Relaxed structures from a DFT study of an adatom of Sb on free-standing monolayer 1T-HfSe2

They can include metastable forms and reference structures, such as a clean host or a free molecule. Learned potentials proposed many of the starting structures, and made any amorphous part.

A slab (Hf36SbSe72, net moment 1 μB), relaxed in rev-vdW-DF2:
109
Lattice="22.4991 0 0 -11.2495 19.4848 0 0 0 19" pbc="T T F"
Se 1.865 14.075 7.046
Se 5.637 1.117 7.115
Se 9.371 1.099 7.086
Se 13.122 1.093 7.078
Se 16.883 1.088 7.121
Se 3.778 4.335 7.115
Se 7.489 4.332 7.109
Se 11.246 4.341 7.091
Se 15.005 4.327 7.104
Se 18.73 4.315 7.123
Se -1.877 7.554 7.089
Se 1.859 7.559 7.084
Se 5.63 7.578 7.086
Se 9.376 7.58 7.092
Se 13.12 7.582 7.094
Se 16.869 7.571 7.087
Se -3.766 10.824 7.063
Se -0.016 10.817 7.051
Se 3.743 10.822 7.056
Se 7.502 10.828 7.079
Se 11.243 10.842 7.105
Se 14.984 10.835 7.088
Se -5.654 14.094 7.09
Se -1.897 14.075 7.051
Se 5.622 14.082 7.07
Se 9.377 14.087 7.122
Se 13.093 14.073 7.124
Se -3.781 17.327 7.085
Se -0.012 17.327 7.056
Se 3.751 17.324 7.07
Se 7.505 17.33 7.106
Se -0.009 4.278 7.163
Se -7.556 17.348 7.166
Se 1.76 1.025 7.328
Se 20.714 1.019 7.287
Se 11.233 17.439 7.288
Hf 11.256 -0.001 8.638
Hf -1.888 9.743 8.638
Hf 1.858 9.748 8.628
Hf 16.869 9.747 8.65
Hf 5.619 9.76 8.638
Hf -3.763 12.99 8.638
Hf -0.015 12.989 8.618
Hf 3.734 12.992 8.626
Hf -1.885 16.233 8.628
Hf 1.861 16.234 8.626
Hf 3.827 0.065 8.668
Hf 16.845 3.247 8.719
Hf 20.545 3.249 8.685
Hf 1.961 3.294 8.669
Hf 5.673 3.284 8.741
Hf 9.392 3.255 8.672
Hf 13.121 3.254 8.664
Hf -3.755 6.511 8.683
Hf -0.016 6.492 8.697
Hf 3.746 6.536 8.67
Hf 7.508 6.518 8.672
Hf 11.254 6.505 8.675
Hf 14.999 6.507 8.668
Hf 9.37 9.747 8.665
Hf 13.128 9.746 8.669
Hf -7.495 12.987 8.683
Hf 7.48 13 8.652
Hf 11.227 12.974 8.721
Hf -5.643 16.238 8.698
Hf 5.614 16.24 8.663
Hf 9.354 16.231 8.711
Hf 13.078 16.176 8.687
Hf -3.722 19.473 8.67
Hf 3.743 19.475 8.651
Hf 7.48 19.482 8.712
Hf 11.208 19.468 9.107
Se 11.249 2.156 10.236
Se 9.377 5.422 10.245
Se 13.122 5.414 10.243
Se -3.751 8.683 10.235
Se -0.006 8.683 10.226
Se 3.738 8.692 10.225
Se 7.485 8.675 10.237
Se 11.243 8.667 10.243
Se 15 8.667 10.243
Se -5.613 11.906 10.235
Se -1.878 11.914 10.205
Se 1.858 11.913 10.198
Se 5.597 11.911 10.218
Se -3.739 15.15 10.226
Se -0.01 15.15 10.199
Se 3.721 15.146 10.21
Se -1.86 18.388 10.225
Se 1.858 18.389 10.217
Se 3.765 2.181 10.303
Se 7.526 2.164 10.263
Se 14.971 2.151 10.253
Se 18.718 2.173 10.306
Se -1.897 5.447 10.272
Se 5.63 5.448 10.263
Se 16.862 5.429 10.258
Se 1.902 5.465 10.262
Se 9.341 11.9 10.255
Se 13.126 11.899 10.26
Se -7.487 15.128 10.273
Se 7.45 15.126 10.258
Se 11.233 15.134 10.308
Se -5.572 18.412 10.262
Se 5.568 18.384 10.258
Se 0.011 2.479 10.432
Se -9.103 18.267 10.43
Se 9.167 18.29 10.394
Sb 0.602 0.353 11.954

A slab (Hf36SbSe72, charge -1), relaxed in rev-vdW-DF2:
109
Lattice="22.4991 0 0 -11.2495 19.4848 0 0 0 19" pbc="T T F"
Se 13.135 1.053 7.219
Se 11.221 4.331 7.199
Se 14.985 4.317 7.164
Se 18.731 4.334 7.203
Se 13.081 7.602 7.165
Se 16.87 7.596 7.15
Se -3.714 10.833 7.203
Se 14.979 10.858 7.187
Se -5.627 14.112 7.247
Se -1.847 14.067 7.248
Se 16.924 1.034 7.3
Se 9.349 1.071 7.256
Se 7.464 4.337 7.307
Se -1.8 7.55 7.286
Se 9.315 7.598 7.26
Se 0.046 10.799 7.304
Se 7.459 10.851 7.34
Se 11.203 10.879 7.262
Se 1.905 14.058 7.304
Se 13.091 14.124 7.312
Se -3.762 17.331 7.297
Se 0.022 17.304 7.255
Se 3.793 17.296 7.315
Se 5.544 1.053 7.425
Se 1.881 7.521 7.444
Se 5.547 7.549 7.394
Se 3.74 10.809 7.365
Se 5.632 14.09 7.369
Se 9.358 14.158 7.404
Se 7.544 17.336 7.443
Se -7.525 17.413 7.433
Se 20.735 1.003 7.547
Se 0.138 4.241 7.563
Se 3.586 4.242 7.612
Se 11.236 17.483 7.611
Se 1.806 1.114 7.795
Hf 13.095 3.254 8.748
Hf 14.988 6.503 8.703
Hf 16.859 9.757 8.728
Hf 11.259 0.006 8.808
Hf 15.002 0.009 8.844
Hf 9.354 3.247 8.826
Hf 16.829 3.252 8.788
Hf 20.528 3.29 8.807
Hf 11.244 6.497 8.764
Hf 18.727 6.522 8.767
Hf -1.88 9.729 8.829
Hf 9.363 9.747 8.85
Hf 13.119 9.754 8.759
Hf -7.502 13.007 8.812
Hf -3.748 12.979 8.794
Hf -1.873 16.238 8.821
Hf 7.527 0.012 8.903
Hf 5.608 3.268 8.92
Hf 7.497 6.499 8.892
Hf 5.608 9.729 8.933
Hf 0.003 12.983 8.853
Hf 3.752 12.986 8.925
Hf 7.496 13.003 8.937
Hf 11.239 12.995 8.904
Hf -5.617 16.222 8.893
Hf 1.879 16.236 8.862
Hf 13.103 16.231 8.942
Hf 18.76 0.041 9.012
Hf -0.024 6.448 9.003
Hf 1.862 9.717 8.955
Hf 5.636 16.26 8.962
Hf 3.731 6.452 9.064
Hf 9.385 16.268 9.074
Hf -7.446 19.472 9.149
Hf 0.027 0.046 9.461
Hf 1.843 3.108 9.528
Se 13.129 5.427 10.313
Se 16.816 5.451 10.319
Se -3.802 8.685 10.348
Se 14.996 8.656 10.304
Se -5.612 11.877 10.35
Se 11.284 2.171 10.368
Se 14.959 2.199 10.366
Se 9.417 5.415 10.398
Se 11.277 8.649 10.361
Se -1.896 11.909 10.397
Se 13.15 11.873 10.393
Se -3.71 15.121 10.409
Se -0.004 15.152 10.418
Se -1.823 18.382 10.416
Se 1.861 18.417 10.411
Se 7.607 2.154 10.462
Se 18.61 2.251 10.468
Se 5.691 5.418 10.541
Se -2.033 5.516 10.457
Se -0.057 8.701 10.498
Se 7.53 8.663 10.468
Se 1.85 11.925 10.479
Se 5.619 11.909 10.506
Se 9.386 11.882 10.471
Se -7.425 15.057 10.46
Se 3.718 15.161 10.485
Se 5.553 18.427 10.511
Se 3.753 8.697 10.555
Se 7.464 15.133 10.566
Se 11.277 15.096 10.559
Se -5.487 18.332 10.554
Se 1.844 5.509 10.731
Se 9.244 18.383 10.743
Se 4.124 2.156 10.777
Se -0.496 2.601 10.816
Se -9.085 18.059 10.79
Sb 1.295 1.007 11.85
